Relaxed structures from a DFT study of interstitial H near the interface of nitrided SiO2 on the polar faces of 4H-SiC

They can include metastable forms and reference structures, such as a clean host or a free molecule. Learned potentials proposed many of the starting structures, and made any amorphous part.

A periodic cell (C83H4N13O62Si122, charge +2, net moment 1 μB), relaxed in HSE06:
284
Lattice="11.0972 0 0 -0.4268 11.089 0 -0.4669 -0.38 26.8402" pbc="T T T"
C 7.99 0.703 0.564
C 2.033 2.064 0.735
C 3.289 7.293 0.705
C 0.206 7.946 0.694
C 10.131 2.942 0.823
C 6.339 6.52 0.767
C 1.215 5.062 0.892
N 8.375 8.79 0.918
N 5.406 9.571 0.899
N 10.545 10.974 0.928
N 5.008 1.383 0.956
N 7.097 3.612 1.003
N 4.195 4.288 1.006
N 9.249 5.827 1.039
N 2.45 10.254 0.972
Si 9.731 1.138 1.326
Si 5.027 7.857 1.298
Si 1.992 8.553 1.343
Si 10.047 9.29 1.312
Si 7.105 10.012 1.272
Si 1.578 0.329 1.377
Si 6.684 1.907 1.368
Si 3.76 2.593 1.383
Si 0.767 3.334 1.444
Si 2.947 5.521 1.444
Si 8.048 7.08 1.421
Si 4.139 10.763 1.382
Si 8.778 4.139 1.451
Si 5.844 4.783 1.456
Si -0.16 6.252 1.484
C 9.684 1.14 3.236
C 4.992 7.778 3.217
C 1.99 8.502 3.247
C 10.126 9.244 3.232
C 7.13 10.035 3.205
C 1.577 0.386 3.272
C 6.71 1.863 3.265
C 3.711 2.597 3.284
C 0.746 3.339 3.317
C 8.833 4.092 3.324
C 5.856 4.834 3.328
C 2.881 5.569 3.317
C -0.12 6.292 3.341
C 7.979 7.061 3.301
C 4.14 10.74 3.272
Si 6.276 0.146 3.884
Si 3.285 0.876 3.902
Si 0.299 1.611 3.898
Si 8.408 2.358 3.9
Si 5.423 3.094 3.909
Si 2.452 3.835 3.926
Si 10.548 4.566 3.935
Si 7.559 5.332 3.933
Si 4.581 6.069 3.915
Si 1.59 6.793 3.917
Si 9.691 7.543 3.915
Si 6.698 8.304 3.864
Si 3.708 9.011 3.867
Si 0.722 9.747 3.882
Si 8.838 10.494 3.855
C 6.274 0.145 5.79
C 3.286 0.882 5.804
C 0.298 1.617 5.801
C 8.411 2.358 5.801
C 5.424 3.099 5.808
C 2.442 3.842 5.82
C 10.549 4.575 5.825
C 7.559 5.328 5.822
C 4.574 6.07 5.811
C 1.585 6.799 5.814
C 9.69 7.543 5.811
C 6.694 8.29 5.777
C 3.709 9.012 5.779
C 0.727 9.751 5.79
C 8.836 10.493 5.771
Si 1.581 0.386 6.407
Si 9.689 1.124 6.402
Si 6.703 1.866 6.407
Si 3.717 2.605 6.418
Si 0.733 3.342 6.416
Si 8.836 4.086 6.413
Si 5.849 4.831 6.412
Si 2.867 5.571 6.419
Si -0.125 6.309 6.415
Si 7.977 7.059 6.409
Si 4.993 7.793 6.406
Si 2.007 8.525 6.411
Si 10.116 9.269 6.404
Si 7.127 10.007 6.397
Si 4.14 10.736 6.402
C 1.583 0.39 8.309
C 9.691 1.127 8.302
C 6.7 1.871 8.305
C 3.714 2.61 8.322
C 0.732 3.347 8.319
C 8.834 4.091 8.309
C 5.845 4.832 8.308
C 2.863 5.57 8.321
C -0.128 6.312 8.314
C 7.977 7.058 8.31
C 4.99 7.789 8.305
C 2.004 8.527 8.317
C 10.116 9.273 8.305
C 7.124 10.006 8.298
C 4.137 10.736 8.308
Si -0.12 -0.097 8.929
Si 7.98 0.639 8.918
Si 4.995 1.371 8.917
Si 2.008 2.107 8.927
Si 10.114 2.853 8.902
Si 7.123 3.6 8.912
Si 4.146 4.339 8.928
Si 1.153 5.081 8.918
Si 9.259 5.822 8.914
Si 6.267 6.56 8.924
Si 3.286 7.299 8.93
Si 0.291 8.041 8.926
Si 8.408 8.786 8.921
Si 5.418 9.506 8.928
Si 2.43 10.249 8.939
C -0.113 -0.086 10.835
C 7.979 0.646 10.817
C 4.994 1.367 10.82
C 10.113 2.858 10.806
C 7.121 3.606 10.814
C 4.148 4.342 10.844
C 1.15 5.085 10.839
C 9.26 5.823 10.823
C 6.267 6.559 10.826
C 3.279 7.299 10.843
C 0.28 8.048 10.841
C 8.408 8.797 10.821
C 5.41 9.496 10.835
C 2.009 2.107 10.854
C 2.425 10.244 10.853
Si 9.692 1.131 11.425
Si 6.699 1.88 11.42
Si 3.733 2.603 11.406
Si 0.717 3.344 11.366
Si 8.828 4.088 11.379
Si 2.867 5.583 11.424
Si -0.137 6.331 11.423
Si 7.974 7.075 11.412
Si 7.111 10.013 11.435
Si 4.138 10.73 11.445
Si 1.584 0.376 11.503
Si 5.863 4.843 11.455
Si 4.989 7.771 11.475
Si 1.985 8.516 11.463
Si 10.104 9.298 11.457
C 9.699 1.155 13.299
C 6.69 1.898 13.289
C 3.743 2.608 13.34
C 8.839 4.077 13.314
C 7.977 7.087 13.278
C 1.968 8.483 13.348
C 7.091 10.022 13.322
C 4.133 10.727 13.336
C 0.72 3.356 13.366
C 5.897 4.852 13.373
C 2.864 5.565 13.386
C -0.149 6.343 13.396
C 4.967 7.745 13.402
C 10.096 9.337 13.369
C 1.598 0.378 13.452
Si 2.457 3.83 13.613
Si 10.527 4.611 13.66
Si 6.25 0.175 13.938
Si 8.402 2.347 13.907
Si 7.621 5.378 13.9
Si 9.628 7.642 13.941
Si 3.681 8.999 13.917
Si 8.77 10.554 13.934
Si 3.326 0.875 13.992
Si 0.288 1.605 14.024
Si 5.471 3.147 13.992
Si 6.685 8.294 13.961
Si 4.591 6.004 14.056
Si 1.571 6.765 14.064
Si 0.712 9.717 14.054
H 6.706 8.277 15.44
O 8.385 2.202 15.538
O 7.968 5.441 15.495
O 3.477 8.96 15.533
O 3.637 1.007 15.6
N 9.488 7.766 15.647
O 8.53 10.745 15.561
N 6.295 0.433 15.67
N 5.38 3.121 15.733
O 4.544 5.676 15.676
C 0.363 1.799 15.838
N 1.659 6.781 15.821
N 0.726 9.395 15.789
Si 7.915 0.766 16.191
Si 5.058 1.485 16.286
Si 2.133 8.435 16.273
H -0.082 2.642 16.359
Si 9.035 6.274 16.386
H 0.794 1.052 16.49
O 10.445 5.376 16.486
Si 5.022 4.506 16.739
Si -0.626 8.748 16.69
Si 0.639 6.212 17.137
O 6.145 5.189 17.681
O -0.006 7.604 17.665
O 7.918 0.886 17.76
O 3.931 3.927 17.824
O 8.332 6.634 17.754
O 2.55 8.419 17.794
O 9.811 9.667 17.828
O 4.912 1.53 17.89
Si 6.942 6.321 18.522
O 1.141 5.611 18.568
O 6.087 7.687 18.647
O 0.335 0.605 18.825
Si 4.008 2.586 18.766
O 2.539 1.956 18.96
Si 10.045 10.447 19.231
Si 7.64 0.375 19.269
Si 2.495 8.822 19.349
O 6.049 10.332 19.283
O 2.127 10.392 19.406
Si 1.763 0.707 19.595
O 9.024 -0.263 19.747
Si 5.59 8.819 19.705
O 7.461 5.776 19.933
O 3.996 8.694 19.902
Si 0.692 6.336 20.018
O 1.443 7.796 20.04
O 7.433 1.712 20.136
O 10.158 6.172 20.108
O 4.638 2.798 20.219
O -0.357 9.799 20.574
Si 8.825 5.482 20.764
O 8.945 3.858 20.857
O 6.247 8.454 21.119
O 1.438 0.848 21.179
Si 7.93 2.686 21.346
O 1.209 5.649 21.389
Si 5.139 2.61 21.75
Si 0.222 10.667 21.85
O 6.56 3.374 21.887
O 7.633 10.404 22.15
O 5.445 1.071 22.163
O 8.584 6.099 22.222
O 8.648 1.818 22.506
Si 6.629 9.196 22.489
O 10.537 0.052 22.776
O 4 3.12 22.754
O 1.27 9.905 22.816
Si 8.98 0.315 23.011
Si 1.306 5.769 23.001
O 5.34 9.807 23.234
O 7.351 8.138 23.421
Si 5.297 0.225 23.538
O 1.852 4.36 23.531
Si 7.744 6.59 23.494
O 2.348 6.912 23.458
O 6.415 5.691 23.692
O -0.08 6.102 23.75
O 3.739 0.201 23.878
Si 3.2 3.657 24.04
Si 2.047 10.352 24.175
O 8.626 0 24.573
O 4.591 7.308 24.694
O 6.152 0.851 24.784
O 4.209 4.674 24.786
Si 5.303 5.857 24.84
O 8.656 6.538 24.806
Si 2.997 7.516 24.8
O 2.568 9.047 24.945
O 1.526 0.137 25.141
O 2.658 2.538 25.076
Si 10.137 6.046 25.107
O -0.042 2.165 25.236
O 8.284 2.354 25.369
Si 7.611 0.857 25.518
O 9.983 4.471 25.495
Si 1.437 1.658 25.691
Si 9.742 2.91 25.84
O 2.548 6.709 26.145
O -0.291 7.136 26.147
O 6.114 5.87 26.233
H 0.784 4.686 26.643

A periodic cell (C83H4N13O62Si122, charge +1), relaxed in HSE06:
284
Lattice="11.0972 0 0 -0.4268 11.089 0 -0.4669 -0.38 26.8402" pbc="T T T"
C 7.989 0.699 0.563
C 2.03 2.061 0.733
C 3.286 7.292 0.706
C 0.203 7.944 0.695
C 10.128 2.939 0.822
C 6.336 6.518 0.768
C 1.212 5.059 0.889
N 8.372 8.787 0.916
N 5.404 9.568 0.896
N 10.543 10.97 0.925
N 5.005 1.379 0.953
N 7.094 3.609 1
N 4.192 4.285 1.003
N 9.246 5.824 1.036
N 2.448 10.25 0.969
Si 9.729 1.134 1.328
Si 5.024 7.855 1.302
Si 1.989 8.55 1.347
Si 10.045 9.287 1.314
Si 7.102 10.008 1.275
Si 1.576 0.325 1.379
Si 6.681 1.903 1.369
Si 3.758 2.59 1.385
Si 0.764 3.331 1.445
Si 2.944 5.517 1.445
Si 8.044 7.077 1.423
Si 4.137 10.76 1.385
Si 8.774 4.136 1.453
Si 5.841 4.779 1.457
Si -0.163 6.249 1.486
C 9.681 1.136 3.233
C 4.989 7.775 3.217
C 1.988 8.499 3.247
C 10.124 9.24 3.23
C 7.126 10.031 3.204
C 1.575 0.382 3.27
C 6.708 1.858 3.262
C 3.709 2.593 3.281
C 0.743 3.335 3.314
C 8.829 4.089 3.321
C 5.853 4.83 3.325
C 2.878 5.566 3.314
C -0.123 6.289 3.338
C 7.975 7.059 3.299
C 4.138 10.736 3.271
Si 6.273 0.142 3.889
Si 3.283 0.872 3.906
Si 0.297 1.607 3.9
Si 8.405 2.354 3.902
Si 5.422 3.09 3.912
Si 2.45 3.831 3.928
Si 10.545 4.562 3.936
Si 7.554 5.33 3.934
Si 4.579 6.066 3.917
Si 1.587 6.789 3.919
Si 9.687 7.54 3.917
Si 6.694 8.301 3.87
Si 3.706 9.008 3.873
Si 0.72 9.743 3.886
Si 8.835 10.49 3.857
C 6.271 0.14 5.79
C 3.285 0.877 5.803
C 0.296 1.612 5.796
C 8.407 2.353 5.797
C 5.423 3.094 5.805
C 2.442 3.837 5.815
C 10.545 4.571 5.819
C 7.553 5.326 5.818
C 4.572 6.066 5.806
C 1.583 6.795 5.811
C 9.685 7.54 5.807
C 6.689 8.287 5.78
C 3.707 9.007 5.781
C 0.725 9.744 5.788
C 8.832 10.486 5.766
Si 1.579 0.379 6.41
Si 9.686 1.116 6.401
Si 6.701 1.86 6.415
Si 3.717 2.602 6.424
Si 0.732 3.338 6.418
Si 8.83 4.084 6.411
Si 5.844 4.827 6.419
Si 2.868 5.566 6.422
Si -0.129 6.306 6.414
Si 7.972 7.055 6.414
Si 4.988 7.788 6.417
Si 2.006 8.518 6.42
Si 10.113 9.265 6.409
Si 7.124 10.004 6.405
Si 4.138 10.731 6.411
C 1.582 0.38 8.303
C 9.687 1.116 8.289
C 6.7 1.863 8.307
C 3.717 2.605 8.315
C 0.729 3.344 8.309
C 8.824 4.089 8.294
C 5.836 4.827 8.309
C 2.865 5.565 8.31
C -0.133 6.313 8.302
C 7.972 7.054 8.309
C 4.984 7.782 8.312
C 2.005 8.518 8.321
C 10.113 9.271 8.304
C 7.123 10.003 8.304
C 4.137 10.729 8.31
Si -0.122 -0.097 8.934
Si 7.984 0.636 8.933
Si 4.992 1.366 8.932
Si 2.013 2.099 8.923
Si 10.1 2.845 8.884
Si 7.114 3.595 8.914
Si 4.135 4.332 8.947
Si 1.157 5.088 8.907
Si 9.256 5.817 8.91
Si 6.263 6.552 8.933
Si 0.29 8.039 8.929
Si 8.406 8.781 8.928
Si 5.417 9.499 8.939
Si 2.43 10.241 8.947
Si 3.282 7.281 8.955
C -0.112 -0.085 10.839
C 7.992 0.644 10.838
C 4.989 1.364 10.825
C 2.01 2.1 10.821
C 10.092 2.853 10.757
C 7.105 3.6 10.808
C 1.151 5.102 10.795
C 9.256 5.819 10.814
C 6.263 6.549 10.831
C 0.278 8.051 10.838
C 8.409 8.791 10.824
C 5.414 9.485 10.841
C 4.135 4.332 10.857
C 3.271 7.267 10.87
C 2.428 10.233 10.855
Si 0.708 3.358 11.285
Si 6.693 1.873 11.43
Si 8.814 4.076 11.359
Si -0.132 6.329 11.408
Si 7.97 7.066 11.415
Si 7.116 10.008 11.448
Si 4.144 10.724 11.449
Si 1.591 0.382 11.499
Si 9.714 1.148 11.45
Si 3.715 2.6 11.456
Si 5.845 4.832 11.466
Si 2.844 5.537 11.508
Si 4.979 7.755 11.488
Si 1.987 8.504 11.474
Si 10.106 9.299 11.462
C 0.669 3.396 13.111
C 6.695 1.892 13.299
C 3.715 2.59 13.34
C 8.813 4.08 13.29
C 7.973 7.081 13.28
C 7.112 10.02 13.335
C 4.154 10.701 13.336
C 1.618 0.385 13.45
C 9.755 1.183 13.361
C 5.878 4.839 13.382
C -0.157 6.344 13.386
C 4.96 7.722 13.412
C 1.965 8.475 13.358
C 10.101 9.337 13.371
Si 10.519 4.597 13.543
C 2.82 5.475 13.461
Si 6.265 0.167 13.94
Si 8.412 2.358 13.915
Si 7.604 5.371 13.898
Si 9.631 7.636 13.935
Si 3.682 8.983 13.919
Si 8.799 10.568 13.947
Si 3.362 0.866 13.983
Si 0.421 1.754 13.977
Si 5.429 3.127 13.982
Si 2.303 3.675 13.973
Si 6.682 8.283 13.964
Si 4.544 5.969 14.068
Si 1.574 6.733 14.074
Si 0.716 9.729 14.053
C 1.315 2.738 15.42
H 6.708 8.268 15.443
O 7.97 5.438 15.493
O 3.474 8.949 15.538
O 3.681 0.938 15.602
O 8.407 2.217 15.552
N 9.495 7.766 15.645
O 8.562 10.755 15.578
N 6.326 0.427 15.676
N 5.371 3.107 15.738
O 4.559 5.676 15.702
H 0.578 3.442 15.829
N 1.635 6.795 15.839
N 0.72 9.415 15.794
Si 7.939 0.777 16.191
H 1.8 2.232 16.248
Si 5.075 1.466 16.284
Si 2.121 8.443 16.272
Si 9.025 6.28 16.387
O 10.423 5.396 16.555
Si 5.027 4.493 16.74
Si -0.63 8.759 16.686
Si 0.625 6.235 17.154
O 6.153 5.168 17.695
O 8.305 6.668 17.743
O -0.005 7.635 17.687
O 7.93 0.898 17.764
O 3.944 3.925 17.842
O 2.546 8.437 17.798
O 9.781 9.671 17.823
O 4.922 1.519 17.894
Si 6.931 6.322 18.514
O 1.145 5.636 18.584
O 6.058 7.678 18.654
O 0.331 0.613 18.794
Si 4.017 2.578 18.76
O 2.539 1.963 18.945
Si 10.039 10.46 19.211
Si 7.643 0.383 19.264
Si 2.49 8.836 19.348
O 6.06 10.33 19.283
O 2.123 10.406 19.414
Si 1.751 0.719 19.57
Si 5.582 8.823 19.702
O 9.03 -0.238 19.759
O 7.461 5.791 19.931
O 3.99 8.718 19.911
Si 0.692 6.356 20.021
O 7.421 1.716 20.139
O 10.156 6.189 20.119
O 1.446 7.813 20.059
O 4.631 2.781 20.225
O -0.36 9.813 20.558
Si 8.822 5.492 20.759
O 8.939 3.865 20.855
O 6.239 8.458 21.12
O 1.416 0.871 21.157
Si 7.925 2.692 21.341
O 1.203 5.657 21.392
Si 5.137 2.606 21.75
Si 0.217 10.683 21.829
O 6.556 3.377 21.889
O 5.449 1.07 22.171
O 8.579 6.096 22.224
O 7.626 10.409 22.151
O 8.646 1.824 22.503
Si 6.625 9.198 22.486
O 10.533 0.054 22.768
O 4.001 3.116 22.759
O 1.271 9.927 22.797
Si 8.978 0.32 23.005
Si 1.301 5.77 23
O 5.338 9.805 23.241
O 7.35 8.141 23.419
Si 5.297 0.225 23.543
O 1.848 4.36 23.527
Si 7.74 6.592 23.492
O 2.343 6.911 23.459
O 6.407 5.697 23.691
O -0.085 6.101 23.753
O 3.739 0.205 23.882
Si 3.196 3.658 24.039
Si 2.041 10.36 24.163
O 8.627 0.005 24.569
O 4.585 7.314 24.691
O 6.151 0.848 24.79
O 4.202 4.68 24.783
Si 5.296 5.863 24.84
O 8.65 6.538 24.805
Si 2.99 7.521 24.799
O 2.555 9.051 24.931
O 1.52 0.141 25.132
O 2.653 2.541 25.076
Si 10.132 6.045 25.108
O -0.045 2.168 25.235
O 8.282 2.353 25.369
Si 7.611 0.854 25.521
O 9.975 4.47 25.493
Si 1.433 1.659 25.692
Si 9.739 2.909 25.842
O 2.543 6.715 26.144
O -0.295 7.135 26.145
O 6.107 5.874 26.23
H 0.784 4.684 26.64

A periodic cell (C83H4N13O62Si122, net moment 1 μB), relaxed in HSE06:
284
Lattice="11.0972 0 0 -0.4268 11.089 0 -0.4669 -0.38 26.8402" pbc="T T T"
C 7.993 0.699 0.559
C 2.035 2.06 0.731
C 3.291 7.291 0.708
C 0.206 7.942 0.698
C 10.134 2.937 0.821
C 6.34 6.515 0.767
C 1.218 5.057 0.887
N 8.378 8.784 0.913
N 5.41 9.564 0.894
N 10.548 10.967 0.922
N 5.011 1.375 0.95
N 7.1 3.606 0.997
N 4.198 4.283 0.999
N 9.252 5.821 1.033
N 2.453 10.247 0.965
Si 9.734 1.131 1.329
Si 5.03 7.852 1.306
Si 10.05 9.285 1.319
Si 7.108 10.005 1.277
Si 1.581 0.322 1.379
Si 6.687 1.9 1.371
Si 3.764 2.587 1.386
Si 0.77 3.33 1.446
Si 2.949 5.515 1.446
Si 8.05 7.073 1.424
Si 1.994 8.548 1.351
Si 4.143 10.756 1.386
Si 8.78 4.133 1.456
Si 5.847 4.776 1.458
Si -0.158 6.246 1.489
C 9.688 1.131 3.231
C 4.996 7.77 3.216
C 1.993 8.494 3.246
C 10.129 9.236 3.23
C 7.134 10.027 3.202
C 1.581 0.378 3.267
C 6.715 1.854 3.26
C 3.716 2.589 3.277
C 0.75 3.331 3.311
C 8.836 4.085 3.319
C 5.86 4.826 3.322
C 2.885 5.563 3.312
C -0.117 6.285 3.338
C 7.983 7.053 3.297
C 4.144 10.731 3.268
Si 6.28 0.137 3.891
Si 3.289 0.868 3.906
Si 0.304 1.603 3.901
Si 8.412 2.35 3.905
Si 5.429 3.086 3.912
Si 2.457 3.828 3.929
Si 10.552 4.558 3.94
Si 7.562 5.325 3.938
Si 4.585 6.06 3.92
Si 1.593 6.785 3.924
Si 9.694 7.535 3.922
Si 6.703 8.295 3.873
Si 3.711 9.002 3.876
Si 0.725 9.738 3.889
Si 8.843 10.485 3.862
C 6.278 0.133 5.787
C 3.292 0.871 5.797
C 0.305 1.607 5.792
C 8.418 2.348 5.795
C 5.433 3.089 5.798
C 2.45 3.833 5.81
C 10.554 4.565 5.818
C 7.565 5.319 5.817
C 4.581 6.059 5.804
C 1.59 6.789 5.811
C 9.694 7.533 5.807
C 6.7 8.278 5.776
C 3.712 8.999 5.779
C 0.73 9.737 5.785
C 8.842 10.48 5.768
Si 1.585 0.372 6.411
Si 9.696 1.111 6.408
Si 6.71 1.855 6.414
Si 3.727 2.597 6.42
Si 0.74 3.333 6.424
Si 8.842 4.077 6.422
Si 5.856 4.82 6.423
Si 2.875 5.561 6.427
Si -0.122 6.299 6.425
Si 7.984 7.046 6.424
Si 4.998 7.781 6.418
Si 2.009 8.512 6.428
Si 10.122 9.255 6.42
Si 7.132 9.995 6.407
Si 4.142 10.723 6.412
C 1.587 0.371 8.293
C 9.698 1.11 8.291
C 6.709 1.858 8.294
C 3.729 2.6 8.3
C 0.743 3.336 8.305
C 8.84 4.08 8.298
C 5.853 4.82 8.305
C 2.875 5.561 8.308
C -0.125 6.3 8.305
C 7.987 7.042 8.314
C 4.998 7.776 8.304
C 2.004 8.512 8.324
C 10.124 9.256 8.312
C 7.131 9.991 8.297
C 4.138 10.719 8.304
Si -0.112 -0.11 8.941
Si 7.988 0.626 8.922
Si 5.001 1.357 8.919
Si 2.027 2.086 8.916
Si 10.119 2.841 8.903
Si 7.133 3.587 8.925
Si 4.151 4.327 8.941
Si 1.164 5.08 8.923
Si 9.272 5.803 8.939
Si 6.277 6.545 8.938
Si 3.292 7.285 8.947
Si 8.416 8.77 8.938
Si 5.422 9.493 8.937
Si 0.294 8.014 8.961
Si 2.427 10.236 8.957
C -0.107 -0.104 10.84
C 7.987 0.63 10.807
C 5 1.349 10.798
C 2.04 2.078 10.791
C 10.127 2.842 10.771
C 7.137 3.588 10.808
C 4.159 4.332 10.839
C 1.17 5.09 10.8
C 9.273 5.798 10.836
C 6.28 6.546 10.831
C 3.287 7.288 10.839
C 8.416 8.779 10.829
C 5.414 9.485 10.833
C 0.277 8.004 10.873
C 2.413 10.231 10.869
Si 0.764 3.339 11.311
Si 9.7 1.13 11.421
Si 6.697 1.863 11.411
Si 3.736 2.591 11.423
Si 8.855 4.059 11.424
Si 7.994 7.048 11.432
Si 7.117 10 11.439
Si 4.135 10.723 11.447
Si 1.58 0.396 11.522
Si 5.875 4.821 11.462
Si 2.869 5.565 11.463
Si -0.126 6.261 11.518
Si 4.992 7.757 11.479
Si 1.983 8.492 11.485
Si 10.118 9.275 11.478
C 0.81 3.339 13.097
C 9.688 1.146 13.29
C 6.676 1.865 13.273
C 3.768 2.589 13.295
C 8.86 4.033 13.309
C 8.002 7.062 13.295
C 7.097 10.008 13.322
C 4.115 10.709 13.334
C 5.917 4.835 13.375
C 2.883 5.566 13.362
C 4.981 7.738 13.398
C 1.96 8.472 13.368
C 10.108 9.309 13.385
C 1.564 0.422 13.521
C -0.146 6.219 13.486
Si 2.452 3.804 13.825
Si 6.233 0.154 13.921
Si 8.375 2.336 13.884
Si 7.667 5.332 13.905
Si 3.678 8.979 13.917
Si 8.783 10.545 13.926
Si 3.323 0.901 13.984
Si 0.248 1.789 13.962
Si 5.454 3.121 13.96
Si 10.609 4.332 13.974
Si 4.585 5.988 14.029
Si 9.678 7.582 13.963
Si 6.703 8.27 13.955
Si 1.569 6.715 14.082
Si 0.717 9.736 14.069
C -0.115 3.026 15.408
H 6.716 8.268 15.435
O 8.292 2.174 15.519
O 7.996 5.447 15.515
O 3.489 8.934 15.54
O 3.615 0.999 15.605
O 8.525 10.741 15.559
N 6.258 0.394 15.665
N 5.374 3.108 15.721
O 4.571 5.691 15.666
N 9.508 7.79 15.674
H 0.864 3.305 15.817
N 0.746 9.42 15.81
N 1.641 6.785 15.863
Si 7.875 0.738 16.163
H 10.303 2.841 16.228
Si 5.037 1.477 16.264
Si 2.138 8.431 16.282
Si 8.993 6.334 16.43
Si 5.009 4.5 16.702
O 10.363 5.472 16.73
Si -0.609 8.784 16.695
Si 0.62 6.273 17.19
O 7.887 0.864 17.741
O 6.121 5.176 17.687
O 8.203 6.785 17.733
O 0.046 7.703 17.724
O 3.925 3.937 17.814
O 2.595 8.43 17.81
O 9.791 9.713 17.817
O 4.893 1.525 17.881
Si 6.866 6.346 18.511
O 1.165 5.672 18.616
Si 3.992 2.593 18.732
O 5.942 7.665 18.698
O 0.267 0.683 18.832
O 2.509 1.995 18.938
Si 7.608 0.379 19.246
Si 10.011 10.491 19.211
Si 2.458 8.865 19.343
O 6.019 10.335 19.299
O 2.052 10.429 19.35
Si 1.717 0.754 19.555
Si 5.523 8.839 19.732
O 8.987 -0.252 19.753
O 7.442 5.805 19.912
Si 0.68 6.389 20.029
O 3.934 8.791 19.982
O 7.405 1.723 20.114
O 10.141 6.21 20.118
O 1.422 7.852 20.083
O 4.607 2.785 20.206
O -0.385 9.846 20.561
Si 8.802 5.507 20.737
O 8.919 3.878 20.835
O 6.209 8.468 21.138
O 1.432 0.883 21.157
Si 7.905 2.702 21.314
O 1.187 5.681 21.4
Si 5.118 2.613 21.727
Si 0.211 10.708 21.824
O 6.536 3.386 21.863
O 5.44 1.082 22.165
O 8.562 6.1 22.212
O 7.633 10.406 22.152
O 8.621 1.835 22.483
Si 6.621 9.207 22.495
O 3.988 3.125 22.745
O 10.532 0.095 22.766
O 1.256 9.941 22.797
Si 8.971 0.338 22.994
Si 1.292 5.783 23.003
O 5.347 9.826 23.261
O 7.345 8.143 23.423
Si 5.295 0.245 23.543
O 1.839 4.369 23.526
Si 7.733 6.593 23.485
O 2.34 6.918 23.464
O 6.4 5.698 23.686
O -0.092 6.113 23.757
O 3.736 0.216 23.877
Si 3.188 3.665 24.029
Si 2.038 10.368 24.157
O 8.619 0.021 24.559
O 4.585 7.318 24.688
O 6.147 0.875 24.789
O 4.196 4.685 24.775
Si 5.292 5.865 24.838
O 8.643 6.532 24.799
Si 2.99 7.529 24.799
O 2.559 9.06 24.922
O 1.52 0.145 25.132
O 2.65 2.546 25.067
Si 10.126 6.048 25.112
O -0.043 2.172 25.234
O 8.284 2.363 25.368
Si 7.609 0.866 25.52
O 9.979 4.472 25.492
Si 1.435 1.662 25.693
Si 9.742 2.912 25.846
O 2.544 6.724 26.143
O -0.301 7.139 26.146
O 6.103 5.873 26.227
H 0.789 4.683 26.638
